Relaxed structures: P6422 TaSi2(0001) on P6/mmm LaCu2(0001)

3 cells of TaSi2(0001) on 4 of LaCu2(0001), with [01-10] along [11-20]; the film is strained by +3.8% and +3.8% in the plane and −1.3% along its normal. The learned potential PET-MAD placed the film on the substrate, for up to three pairs of terminations. DFT then relaxed up to 6 Å on each side of the interface, with the rest of the substrate held and the rest of the film rigid, and the same atoms of each slab alone.

The interface (24 Cu, 12 La, 36 Si and 18 Ta atoms), relaxed in r2SCAN+rVV10:
90
Lattice="8.5666 0 0 -4.2833 7.4189 0 0 0 35.84" pbc="T T F"
La 2.144 3.703 7.044
La 6.427 3.703 7.044
La 0.002 7.413 7.044
La 4.285 7.413 7.044
Cu 2.146 1.233 8.677
Cu 6.429 1.233 8.677
Cu 0.002 2.469 8.68
Cu 4.286 2.469 8.68
Cu 0.004 4.942 8.677
Cu 4.288 4.942 8.677
Cu -2.139 6.179 8.68
Cu 2.144 6.179 8.68
La 2.135 3.703 10.636
La 6.418 3.703 10.636
La -0.007 7.413 10.636
La 4.277 7.413 10.636
Cu 2.127 1.231 12.52
Cu 6.4 1.236 12.518
Cu -0.028 2.476 12.509
Cu 4.267 4.94 12.504
Cu -2.163 6.18 12.52
Cu 2.11 6.183 12.515
Cu 4.242 2.482 12.646
Cu -0.005 4.933 12.653
La 8.526 0.003 14.435
La 4.245 0.003 14.465
La 2.106 3.714 14.51
La 6.384 3.714 14.458
Cu 4.265 2.482 15.71
Cu -0.061 4.942 15.708
Cu 6.388 1.234 16.344
Cu -2.19 6.191 16.341
Cu 2.088 1.231 16.381
Cu -0.048 2.473 16.41
Cu 4.244 4.954 16.413
Cu 2.108 6.197 16.387
Ta 8.522 0.005 18.021
Si 5.484 0.066 18.11
Si 7.011 2.527 18.118
Si 1.467 2.661 18.115
Si 2.724 4.762 18.116
Si -2.818 4.904 18.12
Si -1.297 7.363 18.111
Ta 4.236 2.478 18.192
Ta -0.046 4.95 18.191
Si -0.724 1.293 20.192
Si 4.91 6.134 20.193
Ta 2.084 1.224 20.252
Si 4.889 1.171 20.288
Si 0.594 3.619 20.284
Ta 6.377 3.713 20.327
Si 3.593 3.808 20.284
Ta 2.103 6.204 20.25
Si -0.702 6.257 20.287
Si 3.559 1.173 22.42
Ta 6.384 1.244 22.404
Si 0.601 1.3 22.402
Si -0.698 3.635 22.439
Ta 2.094 3.715 22.414
Si 4.885 3.793 22.438
Si 3.585 6.128 22.402
Ta -2.196 6.185 22.404
Si 0.627 6.254 22.419
Si 2.865 0.007 24.578
Si 5.605 0.003 24.575
Ta 8.518 0.004 24.582
Si -1.419 2.48 24.578
Si 1.322 2.476 24.575
Ta 4.235 2.478 24.582
Si 5.605 4.949 24.575
Ta -0.049 4.95 24.582
Si 2.865 4.953 24.578
Ta 2.094 1.243 26.729
Si 4.916 1.185 26.717
Si -0.722 1.299 26.718
Si 0.632 3.658 26.717
Ta 6.378 3.716 26.729
Si 3.561 3.772 26.718
Si 4.916 6.131 26.717
Si -0.722 6.245 26.718
Ta 2.094 6.189 26.729
Ta 6.38 1.244 28.762
Ta 2.097 3.717 28.762
Ta -2.187 6.19 28.762
Si 0.581 1.207 28.885
Si 3.606 1.289 28.88
Si 4.864 3.68 28.885
Si -0.677 3.762 28.88
Si 0.581 6.153 28.885
Si 3.606 6.235 28.88

The strained slab of P6422 TaSi2(0001) alone (36 Si and 18 Ta atoms), relaxed in r2SCAN+rVV10:
54
Lattice="8.5666 0 0 -4.2833 7.4189 0 0 0 24" pbc="T T F"
Si 5.701 0.132 6.532
Si 7.036 2.358 6.532
Si 1.418 2.605 6.532
Si 2.752 4.831 6.532
Si -2.866 5.078 6.532
Si -1.531 7.304 6.532
Ta 8.508 0.005 6.732
Ta 4.224 2.478 6.732
Ta -0.059 4.951 6.732
Si 4.887 1.146 8.742
Si -0.724 1.336 8.742
Si 0.604 3.619 8.742
Si 3.56 3.809 8.742
Si 4.887 6.092 8.742
Si -0.724 6.282 8.742
Ta 2.082 1.241 8.754
Ta 6.365 3.714 8.754
Ta 2.081 6.187 8.754
Si 3.558 1.182 10.909
Ta 6.365 1.241 10.906
Si 0.605 1.297 10.909
Si -0.726 3.655 10.909
Ta 2.082 3.714 10.906
Si 4.888 3.77 10.909
Si 3.558 6.128 10.909
Ta -2.202 6.186 10.906
Si 0.605 6.243 10.909
Si 2.853 0.005 13.071
Si 5.593 0.002 13.068
Ta 8.506 0.003 13.075
Si -1.431 2.478 13.071
Si 1.31 2.475 13.068
Ta 4.223 2.476 13.075
Ta -0.061 4.949 13.075
Si 5.593 4.948 13.068
Si 2.853 4.951 13.071
Ta 2.082 1.241 15.223
Si 4.904 1.183 15.21
Si -0.734 1.298 15.211
Si 0.62 3.656 15.21
Ta 6.366 3.714 15.223
Si 3.549 3.77 15.211
Si 4.904 6.129 15.21
Si -0.734 6.243 15.211
Ta 2.082 6.187 15.223
Ta 6.368 1.242 17.255
Ta 2.085 3.715 17.255
Ta -2.198 6.188 17.255
Si 0.569 1.205 17.378
Si 3.594 1.288 17.373
Si 4.852 3.678 17.378
Si -0.689 3.76 17.373
Si 0.569 6.151 17.378
Si 3.594 6.234 17.373

The interface (24 Cu, 12 La, 36 Si and 18 Ta atoms), relaxed in r2SCAN+rVV10:
90
Lattice="8.5666 0 0 -4.2833 7.4189 0 0 0 35.84" pbc="T T F"
Cu 2.147 1.245 6.593
Cu 6.431 1.245 6.593
Cu 0.005 2.481 6.591
Cu 4.288 2.481 6.591
Cu 0.006 4.955 6.593
Cu 4.289 4.955 6.593
Cu -2.137 6.191 6.591
Cu 2.147 6.191 6.591
La 0.006 0.005 8.35
La 4.289 0.005 8.35
La -2.136 3.714 8.35
La 2.148 3.714 8.35
Cu 2.143 1.24 10.273
Cu 6.426 1.24 10.273
Cu -0.001 2.476 10.275
Cu 4.282 2.476 10.275
Cu 0.001 4.949 10.273
Cu 4.284 4.949 10.273
Cu -2.143 6.186 10.275
Cu 2.141 6.186 10.275
La 4.281 0.007 12.121
La -2.147 3.727 12.145
La 2.135 3.714 12.12
La 4.284 7.408 12.146
Cu 6.432 1.234 14.022
Cu -0.008 2.456 14.022
Cu 4.294 4.928 14.03
Cu 0 4.952 14.019
Cu -2.158 6.187 14.025
Cu 2.139 6.165 14.02
Cu 2.131 1.234 14.059
Cu 4.285 2.469 14.062
La -1.992 3.744 15.947
La 4.28 0.03 15.999
La 2.121 3.681 16.009
La 4.16 7.306 15.96
Si 6.625 0.73 18.366
Si -0.278 3.086 18.403
Si 3.793 5.432 18.407
Si -1.771 5.78 18.367
Ta 1.07 0.693 18.65
Ta 5.248 3.12 18.643
Ta 1.02 5.611 18.635
Si 3.821 0.718 18.674
Si 2.493 3.097 18.703
Si 5.999 1.812 20.662
Si 0.321 1.992 20.67
Si 1.668 4.316 20.719
Ta -1.121 4.391 20.662
Si 4.644 4.486 20.673
Si -2.601 6.738 20.668
Ta 3.157 6.842 20.663
Si 0.37 6.919 20.709
Ta 3.163 1.898 20.825
Ta 7.444 1.905 22.841
Ta 3.165 4.38 22.847
Si 5.968 4.434 22.837
Ta -1.126 6.847 22.845
Si 4.638 6.792 22.835
Si 1.703 6.904 22.849
Si 4.686 1.833 22.879
Si 1.639 1.975 22.879
Si 0.334 4.321 22.851
Ta 1.019 0.667 25.022
Si 3.932 0.669 25.018
Si 6.673 0.666 25.014
Si -0.351 3.142 25.018
Si 2.39 3.139 25.014
Ta 5.302 3.14 25.022
Si -1.894 5.612 25.014
Ta 1.019 5.613 25.022
Si 3.932 5.615 25.018
Si 5.983 1.847 27.157
Ta 3.162 1.905 27.169
Si 0.345 1.961 27.158
Si 1.7 4.32 27.157
Ta -1.122 4.378 27.169
Si 4.629 4.434 27.158
Si -2.583 6.793 27.157
Si 0.345 6.907 27.158
Ta 3.162 6.851 27.169
Ta 7.448 1.906 29.202
Ta 3.164 4.379 29.202
Ta -1.119 6.852 29.202
Si 1.648 1.869 29.325
Si 4.674 1.951 29.32
Si 5.932 4.342 29.325
Si 0.39 4.424 29.32
Si 1.648 6.815 29.325
Si -3.893 6.897 29.32
